Relaxed structures from a DFT study of Ruddlesden-Popper Sr3Ti2O7 with 1 Zr for Ti in 2 formula units; stress-free

They can include metastable forms, forms that only their symmetry keeps from distorting, and reference structures, such as a clean host or a free molecule. Many lattices were held, and may come from another functional. Learned potentials proposed many of the starting structures, and made any amorphous part.

A crystal, started in the Ruddlesden–Popper n = 2 structure (Sr6Ti3ZrO14), relaxed in PBEsol with the lattice free:
{"group": "C2", "cell": {"a": 5.544, "b": 20.577, "c": 5.544, "beta": 90.01}, "sites": [["O", "2a", 0, 0.3066, 0], ["O", "2a", 0, 0.4961, 0], ["O", "2a", 0, 0.6986, 0], ["O", "2b", 0, 0.1937, 0.5], ["O", "2b", 0, 0.8076, 0.5], ["O", "2b", 0, 0.998, 0.5], ["O", "4c", 0.1961, 0.0953, 0.7875], ["O", "4c", 0.2125, 0.5956, 0.6962], ["O", "4c", 0.2452, 0.4026, 0.254], ["O", "4c", 0.2465, 0.9027, 0.2459], ["Sr", "2a", 0, 0.1881, 0], ["Sr", "2a", 0, 0.8176, 0], ["Sr", "2a", 0, 0.9961, 0], ["Sr", "2b", 0, 0.3165, 0.5], ["Sr", "2b", 0, 0.496, 0.5], ["Sr", "2b", 0, 0.689, 0.5], ["Ti", "2a", 0, 0.4003, 0], ["Ti", "2b", 0, 0.0985, 0.5], ["Ti", "2b", 0, 0.9031, 0.5], ["Zr", "2a", 0, 0.5969, 0]]}

A crystal, started in the Ruddlesden–Popper n = 2 structure (Sr6Ti3ZrO14), relaxed in r2SCAN+rVV10 with the lattice free:
{"group": "C2", "cell": {"a": 5.554, "b": 20.635, "c": 5.553, "beta": 90.01}, "sites": [["O", "2a", 0, 0.3069, 0], ["O", "2a", 0, 0.496, 0], ["O", "2a", 0, 0.6985, 0], ["O", "2b", 0, 0.1936, 0.5], ["O", "2b", 0, 0.8078, 0.5], ["O", "2b", 0, 0.998, 0.5], ["O", "4c", 0.1985, 0.0952, 0.785], ["O", "4c", 0.2151, 0.5955, 0.6985], ["O", "4c", 0.2462, 0.4028, 0.2532], ["O", "4c", 0.2473, 0.9028, 0.2468], ["Sr", "2a", 0, 0.1882, 0], ["Sr", "2a", 0, 0.8174, 0], ["Sr", "2a", 0, 0.9961, 0], ["Sr", "2b", 0, 0.3162, 0.5], ["Sr", "2b", 0, 0.496, 0.5], ["Sr", "2b", 0, 0.6889, 0.5], ["Ti", "2a", 0, 0.4006, 0], ["Ti", "2b", 0, 0.0982, 0.5], ["Ti", "2b", 0, 0.9031, 0.5], ["Zr", "2a", 0, 0.5968, 0]]}

A crystal, started in the Ruddlesden–Popper n = 2 structure (Sr6Ti3ZrO14), relaxed in LDA with the lattice free:
{"group": "C2", "cell": {"a": 5.488, "b": 20.414, "c": 5.487, "beta": 90.01}, "sites": [["O", "2a", 0, 0.3065, 0], ["O", "2a", 0, 0.496, 0], ["O", "2a", 0, 0.6989, 0], ["O", "2b", 0, 0.1939, 0.5], ["O", "2b", 0, 0.8076, 0.5], ["O", "2b", 0, 0.9983, 0.5], ["O", "4c", 0.1926, 0.095, 0.7906], ["O", "4c", 0.2094, 0.5954, 0.6927], ["O", "4c", 0.2447, 0.4027, 0.2546], ["O", "4c", 0.2459, 0.9028, 0.2454], ["Sr", "2a", 0, 0.1884, 0], ["Sr", "2a", 0, 0.8176, 0], ["Sr", "2a", 0, 0.9959, 0], ["Sr", "2b", 0, 0.3163, 0.5], ["Sr", "2b", 0, 0.4958, 0.5], ["Sr", "2b", 0, 0.6893, 0.5], ["Ti", "2a", 0, 0.4004, 0], ["Ti", "2b", 0, 0.0982, 0.5], ["Ti", "2b", 0, 0.9031, 0.5], ["Zr", "2a", 0, 0.597, 0]]}
